Relaxed surfaces of SrMgGe (Pnma)

Miller indices refer to the conventional cell with roughly a = 7.8 Å, b = 4.6 Å, c = 8.6 Å. A slab's termination, or an adsorbate's site, needn't be the most stable one. Unless it was free, the lattice is the bulk crystal's, which may come from another functional.

A (101) slab (8 Ge, 8 Mg and 8 Sr atoms), relaxed in RPBE:
24
Lattice="4.6719 0 0 0 11.8515 0 0 0 25.2374" pbc="T T F"
Sr 3.504 11.066 7.542
Sr 1.168 5.609 7.912
Ge 1.168 8.721 7.873
Mg 3.504 2.751 8.611
Ge 1.168 1.295 8.938
Mg 3.504 8.084 9.212
Mg 1.168 10.304 10.138
Ge 3.504 5.135 10.174
Mg 1.168 3.546 10.804
Sr 3.504 1.034 11.466
Sr 1.168 7.238 11.624
Ge 3.504 9.617 11.743
Ge 1.168 2.234 13.494
Sr 3.504 4.613 13.613
Sr 1.168 10.817 13.772
Mg 3.504 8.305 14.434
Mg 3.504 1.547 15.099
Ge 1.168 6.716 15.064
Mg 1.168 3.768 16.026
Ge 3.504 10.557 16.299
Mg 1.168 9.1 16.627
Sr 3.504 6.242 17.326
Ge 3.504 3.131 17.365
Sr 1.168 0.785 17.696

A (101) slab with H added as an adsorbate (16 Ge, 1 H, 16 Mg and 16 Sr atoms), relaxed in RPBE with the first 24 atoms held:
49
Lattice="9.3439 0 0 0 11.8515 0 0 0 25.2374" pbc="T T F"
Sr 3.504 11.066 6.292
Sr 8.176 11.066 6.292
Ge 1.168 8.721 6.623
Ge 5.84 8.721 6.623
Sr 1.168 5.609 6.662
Sr 5.84 5.609 6.662
Mg 3.504 2.751 7.361
Mg 8.176 2.751 7.361
Ge 1.168 1.295 7.688
Ge 5.84 1.295 7.688
Mg 3.504 8.084 7.962
Mg 8.176 8.084 7.962
Ge 3.504 5.135 8.924
Ge 8.176 5.135 8.924
Mg 1.168 10.304 8.888
Mg 5.84 10.304 8.888
Mg 1.168 3.546 9.554
Mg 5.84 3.546 9.554
Sr 3.504 1.034 10.216
Sr 8.176 1.034 10.216
Sr 1.168 7.238 10.374
Sr 5.84 7.238 10.374
Ge 3.504 9.617 10.493
Ge 8.176 9.617 10.493
Ge 1.168 2.211 12.243
Ge 5.84 2.253 12.272
Sr 3.497 4.636 12.377
Sr 8.183 4.636 12.377
Sr 5.84 10.809 12.535
Sr 1.168 10.771 12.602
Mg 3.504 8.298 13.193
Mg 8.176 8.298 13.193
Ge 1.168 6.689 13.591
Mg 3.505 1.553 13.865
Mg 8.175 1.553 13.865
Ge 5.84 6.731 13.87
Mg 1.168 3.763 14.719
Mg 5.84 3.87 14.815
Ge 3.503 10.557 15.076
Ge 8.177 10.557 15.076
Mg 5.84 9.111 15.406
Mg 1.168 9.015 15.527
Ge 3.49 3.17 16.124
Ge 8.19 3.17 16.124
Sr 3.292 6.342 16.121
Sr 8.388 6.342 16.121
Sr 5.84 0.792 16.432
Sr 1.168 0.794 16.458
H 1.168 7.637 16.916

A (101) slab with CO added as an adsorbate (1 C, 16 Ge, 16 Mg, 1 O and 16 Sr atoms), relaxed in RPBE with the first 24 atoms held:
50
Lattice="9.3439 0 0 0 11.8515 0 0 0 25.2374" pbc="T T F"
Sr 3.504 11.066 6.292
Sr 8.176 11.066 6.292
Ge 1.168 8.721 6.623
Ge 5.84 8.721 6.623
Sr 1.168 5.609 6.662
Sr 5.84 5.609 6.662
Mg 3.504 2.751 7.361
Mg 8.176 2.751 7.361
Ge 1.168 1.295 7.688
Ge 5.84 1.295 7.688
Mg 3.504 8.084 7.962
Mg 8.176 8.084 7.962
Ge 3.504 5.135 8.924
Ge 8.176 5.135 8.924
Mg 1.168 10.304 8.888
Mg 5.84 10.304 8.888
Mg 1.168 3.546 9.554
Mg 5.84 3.546 9.554
Sr 3.504 1.034 10.216
Sr 8.176 1.034 10.216
Sr 1.168 7.238 10.374
Sr 5.84 7.238 10.374
Ge 3.504 9.617 10.493
Ge 8.176 9.617 10.493
Ge 1.171 2.225 12.237
Ge 5.84 2.23 12.244
Sr 3.5 4.628 12.323
Sr 8.172 4.623 12.342
Sr 1.117 10.8 12.548
Sr 5.9 10.791 12.551
Mg 3.484 8.239 13.113
Mg 8.185 8.275 13.184
Ge 1.154 6.667 13.714
Mg 3.51 1.615 13.821
Mg 8.183 1.58 13.82
Ge 5.822 6.728 13.764
Mg 1.189 3.779 14.754
Mg 5.813 3.799 14.768
Ge 3.515 10.657 14.902
Ge 8.214 10.468 15.152
Mg 1.24 8.972 15.435
Mg 5.834 9.041 15.454
Sr 8.187 6.243 16.019
Ge 3.501 3.073 16.141
Ge 8.178 3.154 16.077
Sr 3.456 6.292 16.123
C 3.299 9.099 16.244
Sr 1.099 0.813 16.438
Sr 5.922 0.845 16.438
O 4.338 8.584 16.874

A (101) slab with CO added as an adsorbate (1 C, 16 Ge, 16 Mg, 1 O and 16 Sr atoms), relaxed in RPBE with the first 24 atoms held:
50
Lattice="9.3439 0 0 0 11.8515 0 0 0 25.2374" pbc="T T F"
Sr 3.504 11.066 6.292
Sr 8.176 11.066 6.292
Ge 1.168 8.721 6.623
Ge 5.84 8.721 6.623
Sr 1.168 5.609 6.662
Sr 5.84 5.609 6.662
Mg 3.504 2.751 7.361
Mg 8.176 2.751 7.361
Ge 1.168 1.295 7.688
Ge 5.84 1.295 7.688
Mg 3.504 8.084 7.962
Mg 8.176 8.084 7.962
Ge 3.504 5.135 8.924
Ge 8.176 5.135 8.924
Mg 1.168 10.304 8.888
Mg 5.84 10.304 8.888
Mg 1.168 3.546 9.554
Mg 5.84 3.546 9.554
Sr 3.504 1.034 10.216
Sr 8.176 1.034 10.216
Sr 1.168 7.238 10.374
Sr 5.84 7.238 10.374
Ge 3.504 9.617 10.493
Ge 8.176 9.617 10.493
Ge 1.168 2.236 12.231
Ge 5.84 2.245 12.232
Sr 3.501 4.625 12.375
Sr 8.179 4.625 12.375
Sr 5.84 10.802 12.52
Sr 1.168 10.798 12.561
Mg 3.504 8.293 13.216
Mg 8.176 8.293 13.216
Ge 1.168 6.683 13.744
Mg 3.512 1.536 13.835
Mg 8.168 1.536 13.835
Ge 5.84 6.713 13.847
Mg 1.168 3.754 14.745
Mg 5.84 3.774 14.765
Ge 3.513 10.586 15.032
Ge 8.167 10.586 15.032
Mg 1.168 9.076 15.428
Mg 5.84 9.106 15.39
Ge 3.504 3.108 16.098
Ge 8.176 3.108 16.098
Sr 3.46 6.224 16.159
Sr 8.22 6.224 16.159
Sr 1.168 0.774 16.443
Sr 5.84 0.77 16.446
C 1.168 7.71 17.1
O 1.168 6.794 17.894

A (101) slab with CO added as an adsorbate (1 C, 16 Ge, 16 Mg, 1 O and 16 Sr atoms), relaxed in RPBE with the first 24 atoms held:
50
Lattice="9.3439 0 0 0 11.8515 0 0 0 25.2374" pbc="T T F"
Sr 3.504 11.066 6.292
Sr 8.176 11.066 6.292
Ge 1.168 8.721 6.623
Ge 5.84 8.721 6.623
Sr 1.168 5.609 6.662
Sr 5.84 5.609 6.662
Mg 3.504 2.751 7.361
Mg 8.176 2.751 7.361
Ge 1.168 1.295 7.688
Ge 5.84 1.295 7.688
Mg 3.504 8.084 7.962
Mg 8.176 8.084 7.962
Ge 3.504 5.135 8.924
Ge 8.176 5.135 8.924
Mg 1.168 10.304 8.888
Mg 5.84 10.304 8.888
Mg 1.168 3.546 9.554
Mg 5.84 3.546 9.554
Sr 3.504 1.034 10.216
Sr 8.176 1.034 10.216
Sr 1.168 7.238 10.374
Sr 5.84 7.238 10.374
Ge 3.504 9.617 10.493
Ge 8.176 9.617 10.493
Ge 1.168 2.247 12.241
Ge 5.839 2.233 12.243
Sr 3.507 4.625 12.382
Sr 8.173 4.621 12.385
Sr 1.16 10.813 12.519
Sr 5.84 10.795 12.559
Mg 3.498 8.305 13.192
Mg 8.17 8.302 13.207
Ge 5.845 6.694 13.748
Ge 1.165 6.724 13.829
Mg 3.5 1.545 13.855
Mg 8.176 1.532 13.852
Mg 1.171 3.782 14.778
Mg 5.837 3.772 14.769
Ge 3.49 10.567 15.032
Ge 8.16 10.565 15.042
Mg 1.153 9.119 15.378
Mg 5.81 9.056 15.454
Ge 3.502 3.13 16.113
Ge 8.176 3.121 16.101
Sr 3.55 6.301 16.132
Sr 8.16 6.25 16.144
Sr 1.162 0.773 16.452
Sr 5.837 0.77 16.452
C 5.668 7.531 17.438
O 6.606 7.277 18.143
